Relaxed structures: Pnma Cr3C2(001) on I-42d AgAlTe2(103)

9 cells of Cr3C2(001) on 2 of AgAlTe2(103), with [1-10] along [010]; the film is strained by +4.6% and +0.0% in the plane and −1.6% along its normal. The learned potential PET-MAD placed the film on the substrate, for up to three pairs of terminations. DFT then relaxed up to 6 Å on each side of the interface, with the rest of the substrate held and the rest of the film rigid, and the same atoms of each slab alone.

The interface (24 Ag, 24 Al, 72 C, 108 Cr and 48 Te atoms), relaxed in r2SCAN+rVV10:
276
Lattice="6.3378 0 0 0 22.4993 0 0 0 44.8" pbc="T T F"
Te 1.028 9.081 7.148
Te 4.196 20.33 7.148
Te 1.5 4.655 7.69
Te 4.669 15.904 7.69
Ag 2.883 10.661 8.127
Ag 6.052 21.911 8.127
Ag 2.533 7.132 8.435
Ag 5.701 18.381 8.435
Te 1.832 0.604 9.211
Al 2.686 3.055 9.16
Te 5 11.854 9.211
Al 5.854 14.305 9.16
Al 0.073 9.588 9.461
Al 3.242 20.837 9.461
Te 4.787 7.553 10.013
Te 1.618 18.802 10.013
Ag 0.35 5.369 10.113
Ag 3.518 16.618 10.113
Te 4.675 3.336 10.792
Te 1.506 14.586 10.792
Ag 6.251 1.049 11.224
Ag 3.082 12.299 11.224
Te 1.576 10.008 11.593
Te 4.745 21.258 11.593
Al 3.219 8.01 12.056
Al 0.05 19.259 12.056
Te 1.713 5.897 12.492
Te 4.882 17.147 12.492
Al 3.169 3.754 12.915
Al 0 15.004 12.915
Te 1.584 1.72 13.408
Te 4.753 12.97 13.408
Ag 0 10.718 13.762
Ag 3.169 21.968 13.762
Te 4.625 8.575 14.186
Te 1.456 19.825 14.186
Ag 0 6.432 14.61
Ag 3.169 17.682 14.61
Te 4.753 4.181 14.964
Te 1.584 15.43 14.964
Al 0 2.146 15.457
Al 3.169 13.396 15.457
Te 4.882 0.003 15.88
Te 1.713 11.253 15.88
Al 3.169 9.11 16.304
Al 0 20.36 16.304
Te 1.584 7.076 16.796
Te 4.753 18.325 16.796
Ag 3.169 4.824 17.151
Ag 0 16.074 17.151
Te 1.456 2.681 17.575
Te 4.625 13.931 17.575
Ag 3.169 0.538 17.998
Ag 0 11.788 17.998
Te 4.753 9.536 18.353
Te 1.584 20.786 18.353
Al 0 7.502 18.846
Al 3.169 18.752 18.846
Te 4.882 5.359 19.269
Te 1.713 16.609 19.269
Al 0 3.216 19.693
Al 3.169 14.466 19.693
Te 4.753 1.182 20.185
Te 1.584 12.431 20.185
Ag 3.169 10.18 20.54
Ag 0 21.429 20.54
Te 1.456 8.037 20.963
Te 4.625 19.286 20.963
Ag 3.169 5.894 21.387
Ag 0 17.144 21.387
Te 1.617 3.645 21.708
Te 4.729 14.917 21.743
Al 3.187 1.623 22.242
Al 0.003 12.877 22.237
Te 4.88 10.733 22.567
Te 1.746 21.945 22.608
Al 0.078 8.64 23.1
Al 3.107 19.774 23.14
Te 4.802 6.656 23.533
Ag 2.759 15.782 23.456
Te 1.243 18.028 23.748
Ag 6.32 4.416 23.861
Te 4.893 2.062 24.184
Te 1.332 13.614 24.396
Ag 6.171 22.087 24.615
Ag 2.874 11.318 24.714
Te 1.555 8.932 25.244
Te 4.454 20.182 25.409
Te 2.144 4.773 25.567
Al 3.446 7.075 25.76
Te 4.341 16.265 25.867
Te 5.381 11.217 25.96
Al 6.185 18.246 26.098
Te 1.509 1.196 26.231
Al 5.622 13.921 26.152
Al 3.701 2.746 26.411
C 4.668 1.893 28.139
C 6.182 4.388 28.094
C 0.601 16.833 28.123
C 1.988 19.336 28.121
Cr 0.325 2.408 28.221
Cr 1.732 4.998 28.177
C 1.287 6.868 28.211
C 2.719 9.351 28.192
Cr 4.592 10.004 28.244
C 5.497 14.319 28.201
Cr 2.535 17.419 28.22
Cr 3.855 19.972 28.192
C 3.357 21.831 28.23
Cr 3.233 7.483 28.275
C 4.034 11.854 28.305
Cr 5.963 12.43 28.292
Cr 1.119 14.95 28.301
Cr 5.295 22.463 28.285
Cr 2.848 1.113 28.569
Cr 4.458 3.799 28.634
Cr 5.769 6.232 28.624
Cr 0.897 8.714 28.605
Cr 5.072 16.171 28.581
Cr 0.174 18.684 28.55
Cr 1.49 21.167 28.632
Cr 2.251 11.184 28.692
Cr 3.637 13.674 28.707
C 5.823 20.595 28.829
C 3.714 5.607 28.857
C 5.101 8.139 28.871
C 0.199 10.607 28.912
C 1.577 13.076 28.892
C 2.986 15.578 28.881
C 4.407 18.12 28.862
C 0.812 0.595 28.951
C 1.965 3.244 29.049
Cr 4.993 1.68 30.154
Cr 0.198 4.215 30.172
Cr 1.534 6.714 30.208
Cr 2.931 9.201 30.232
Cr 5.751 14.227 30.205
Cr 0.81 16.723 30.174
Cr 2.227 19.199 30.171
Cr 3.609 21.709 30.201
Cr 4.341 11.686 30.255
Cr 4.834 19.491 30.34
Cr 1.276 1.961 30.421
Cr 2.754 4.517 30.397
Cr 4.133 7.007 30.405
Cr 5.555 9.498 30.39
Cr 0.598 11.993 30.421
Cr 1.982 14.507 30.41
Cr 3.426 17.005 30.361
Cr 6.199 21.987 30.406
C 4.576 3.582 30.648
C 5.973 6.083 30.65
C 3.106 1.083 30.667
C 1.034 8.586 30.669
C 2.43 11.082 30.685
C 3.84 13.589 30.675
C 5.254 16.091 30.676
C 0.333 18.578 30.662
C 1.704 21.071 30.663
C 0.034 1.007 31.728
C 1.487 3.513 31.743
C 2.905 6.025 31.721
C 4.304 8.515 31.725
C 5.705 11.007 31.737
C 0.763 13.523 31.732
C 2.183 16.027 31.713
C 3.595 18.514 31.706
C 4.986 21 31.716
Cr 1.891 0.077 31.974
Cr 3.312 2.609 31.958
Cr 4.745 5.099 31.966
Cr 6.138 7.594 31.972
Cr 1.195 10.1 31.979
Cr 2.609 12.606 31.981
Cr 4.022 15.102 31.975
Cr 5.429 17.61 31.959
Cr 0.493 20.088 31.963
Cr 4.486 0.391 32.311
Cr 5.906 2.895 32.292
Cr 0.996 5.394 32.302
Cr 2.394 7.889 32.314
Cr 3.794 10.383 32.32
Cr 5.203 12.904 32.313
Cr 0.281 15.408 32.308
Cr 1.695 17.896 32.299
Cr 3.09 20.387 32.294
C 2.454 1.435 33.502
C 3.863 3.935 33.502
C 5.271 6.435 33.502
C 0.342 8.935 33.502
C 1.75 11.435 33.502
C 3.159 13.935 33.502
C 4.567 16.435 33.502
C 5.975 18.935 33.502
C 1.046 21.435 33.502
Cr 0.313 0.884 33.732
Cr 1.721 3.384 33.732
Cr 3.13 5.884 33.732
Cr 4.538 8.384 33.732
Cr 5.946 10.884 33.732
Cr 1.017 13.384 33.732
Cr 2.425 15.884 33.732
Cr 3.834 18.384 33.732
Cr 5.242 20.883 33.732
Cr 4.24 2.127 34.238
Cr 5.648 4.627 34.238
Cr 0.719 7.127 34.238
Cr 2.127 9.627 34.238
Cr 3.536 12.127 34.238
Cr 4.944 14.627 34.238
Cr 0.015 17.127 34.238
Cr 1.423 19.627 34.238
Cr 2.832 22.127 34.238
C 4.921 0.176 34.488
C 6.329 2.676 34.488
C 1.4 5.176 34.488
C 2.808 7.676 34.488
C 4.216 10.176 34.488
C 5.625 12.676 34.488
C 0.695 15.176 34.488
C 2.104 17.676 34.488
C 3.512 20.176 34.488
Cr 2.022 1.65 35.666
Cr 3.43 4.15 35.666
Cr 4.838 6.65 35.666
Cr 6.247 9.15 35.666
Cr 1.317 11.65 35.666
Cr 2.726 14.15 35.666
Cr 4.134 16.65 35.666
Cr 5.543 19.15 35.666
Cr 0.613 21.65 35.666
Cr 5.764 1.373 36.084
Cr 0.835 3.873 36.084
Cr 2.243 6.373 36.084
Cr 3.652 8.873 36.084
Cr 5.06 11.373 36.084
Cr 0.131 13.873 36.084
Cr 1.539 16.373 36.084
Cr 2.947 18.873 36.084
Cr 4.356 21.373 36.084
C 3.954 2.253 36.263
C 5.362 4.753 36.263
C 0.433 7.253 36.263
C 1.841 9.753 36.263
C 3.25 12.253 36.263
C 4.658 14.753 36.263
C 6.066 17.253 36.263
C 1.137 19.753 36.263
C 2.545 22.253 36.263
C 0.736 2.305 37.273
C 2.144 4.805 37.273
C 3.553 7.305 37.273
C 4.961 9.805 37.273
C 0.032 12.305 37.273
C 1.44 14.805 37.273
C 2.848 17.305 37.273
C 4.257 19.805 37.273
C 5.665 22.305 37.273
Cr 3.749 0.752 37.501
Cr 5.157 3.252 37.501
Cr 0.228 5.752 37.501
Cr 1.636 8.252 37.501
Cr 3.045 10.752 37.501
Cr 4.453 13.252 37.501
Cr 5.862 15.752 37.501
Cr 0.932 18.252 37.501
Cr 2.341 20.752 37.501
Cr 1.192 0.426 37.665
Cr 2.6 2.926 37.665
Cr 4.008 5.426 37.665
Cr 5.417 7.926 37.665
Cr 0.487 10.426 37.665
Cr 1.896 12.926 37.665
Cr 3.304 15.426 37.665
Cr 4.712 17.926 37.665
Cr 6.121 20.426 37.665

The strained slab of Pnma Cr3C2(001) alone (72 C and 108 Cr atoms), relaxed in r2SCAN+rVV10:
180
Lattice="6.3378 0 0 0 22.4993 0 0 0 23.04" pbc="T T F"
C 4.786 1.871 6.81
C 6.194 4.371 6.81
C 1.265 6.871 6.81
C 2.673 9.371 6.81
C 4.082 11.871 6.81
C 5.49 14.371 6.81
C 0.561 16.871 6.81
C 1.969 19.37 6.81
C 3.378 21.87 6.81
Cr 0.338 2.489 6.935
Cr 1.747 4.989 6.935
Cr 3.155 7.489 6.935
Cr 4.563 9.989 6.935
Cr 5.972 12.489 6.935
Cr 1.042 14.989 6.935
Cr 2.451 17.489 6.935
Cr 3.859 19.989 6.935
Cr 5.268 22.489 6.935
Cr 2.965 1.22 7.274
Cr 4.373 3.72 7.274
Cr 5.782 6.22 7.274
Cr 0.852 8.72 7.274
Cr 2.261 11.219 7.274
Cr 3.669 13.719 7.274
Cr 5.078 16.219 7.274
Cr 0.148 18.719 7.274
Cr 1.557 21.219 7.274
C 0.887 0.621 7.454
C 2.295 3.121 7.454
C 3.703 5.621 7.454
C 5.112 8.121 7.454
C 0.183 10.621 7.454
C 1.591 13.121 7.454
C 2.999 15.621 7.454
C 4.408 18.12 7.454
C 5.816 20.62 7.454
Cr 5.02 1.74 8.843
Cr 0.09 4.24 8.843
Cr 1.499 6.74 8.843
Cr 2.907 9.239 8.843
Cr 4.315 11.739 8.843
Cr 5.724 14.239 8.843
Cr 0.794 16.739 8.843
Cr 2.203 19.239 8.843
Cr 3.611 21.739 8.843
Cr 1.279 2.034 9.002
Cr 2.687 4.534 9.002
Cr 4.096 7.034 9.002
Cr 5.504 9.534 9.002
Cr 0.575 12.034 9.002
Cr 1.983 14.534 9.002
Cr 3.392 17.034 9.002
Cr 4.8 19.534 9.002
Cr 6.208 22.034 9.002
C 3.107 1.127 9.28
C 4.516 3.627 9.28
C 5.924 6.127 9.28
C 0.995 8.627 9.28
C 2.403 11.127 9.28
C 3.811 13.626 9.28
C 5.22 16.126 9.28
C 0.29 18.626 9.28
C 1.699 21.126 9.28
C 0.057 1.049 10.337
C 1.465 3.549 10.337
C 2.873 6.049 10.337
C 4.282 8.549 10.337
C 5.69 11.048 10.337
C 0.761 13.548 10.337
C 2.169 16.048 10.337
C 3.577 18.548 10.337
C 4.986 21.048 10.337
Cr 1.892 0.135 10.588
Cr 3.301 2.635 10.588
Cr 4.709 5.134 10.588
Cr 6.117 7.634 10.588
Cr 1.188 10.134 10.588
Cr 2.596 12.634 10.588
Cr 4.005 15.134 10.588
Cr 5.413 17.634 10.588
Cr 0.484 20.134 10.588
Cr 4.489 0.426 10.94
Cr 5.897 2.926 10.94
Cr 0.968 5.426 10.94
Cr 2.376 7.926 10.94
Cr 3.785 10.426 10.94
Cr 5.193 12.926 10.94
Cr 0.264 15.426 10.94
Cr 1.672 17.926 10.94
Cr 3.081 20.426 10.94
C 2.447 1.465 12.121
C 3.855 3.965 12.121
C 5.263 6.465 12.121
C 0.334 8.965 12.121
C 1.742 11.465 12.121
C 3.151 13.965 12.121
C 4.559 16.465 12.121
C 5.968 18.965 12.121
C 1.038 21.465 12.121
Cr 0.305 0.914 12.351
Cr 1.713 3.414 12.351
Cr 3.122 5.914 12.351
Cr 4.53 8.414 12.351
Cr 5.939 10.914 12.351
Cr 1.009 13.414 12.351
Cr 2.418 15.914 12.351
Cr 3.826 18.413 12.351
Cr 5.234 20.913 12.351
Cr 4.232 2.157 12.858
Cr 5.641 4.657 12.858
Cr 0.711 7.157 12.858
Cr 2.12 9.657 12.858
Cr 3.528 12.157 12.858
Cr 4.936 14.657 12.858
Cr 0.007 17.157 12.858
Cr 1.415 19.657 12.858
Cr 2.824 22.156 12.858
C 4.913 0.206 13.108
C 6.321 2.706 13.108
C 1.392 5.206 13.108
C 2.8 7.706 13.108
C 4.209 10.206 13.108
C 5.617 12.706 13.108
C 0.688 15.206 13.108
C 2.096 17.706 13.108
C 3.504 20.206 13.108
Cr 2.014 1.68 14.286
Cr 3.422 4.18 14.286
Cr 4.831 6.68 14.286
Cr 6.239 9.18 14.286
Cr 1.31 11.68 14.286
Cr 2.718 14.18 14.286
Cr 4.127 16.68 14.286
Cr 5.535 19.18 14.286
Cr 0.605 21.68 14.286
Cr 5.757 1.403 14.703
Cr 0.827 3.903 14.703
Cr 2.236 6.403 14.703
Cr 3.644 8.903 14.703
Cr 5.052 11.403 14.703
Cr 0.123 13.903 14.703
Cr 1.531 16.403 14.703
Cr 2.94 18.903 14.703
Cr 4.348 21.403 14.703
C 3.946 2.283 14.882
C 5.354 4.783 14.882
C 0.425 7.283 14.882
C 1.833 9.783 14.882
C 3.242 12.283 14.882
C 4.65 14.783 14.882
C 6.059 17.283 14.882
C 1.129 19.783 14.882
C 2.538 22.283 14.882
C 0.728 2.335 15.892
C 2.136 4.835 15.892
C 3.545 7.335 15.892
C 4.953 9.835 15.892
C 0.024 12.335 15.892
C 1.432 14.835 15.892
C 2.841 17.335 15.892
C 4.249 19.835 15.892
C 5.657 22.334 15.892
Cr 3.741 0.782 16.12
Cr 5.15 3.282 16.12
Cr 0.22 5.782 16.12
Cr 1.629 8.282 16.12
Cr 3.037 10.782 16.12
Cr 4.446 13.282 16.12
Cr 5.854 15.782 16.12
Cr 0.924 18.282 16.12
Cr 2.333 20.781 16.12
Cr 1.184 0.456 16.284
Cr 2.592 2.956 16.284
Cr 4 5.456 16.284
Cr 5.409 7.956 16.284
Cr 0.48 10.456 16.284
Cr 1.888 12.956 16.284
Cr 3.296 15.456 16.284
Cr 4.705 17.956 16.284
Cr 6.113 20.456 16.284
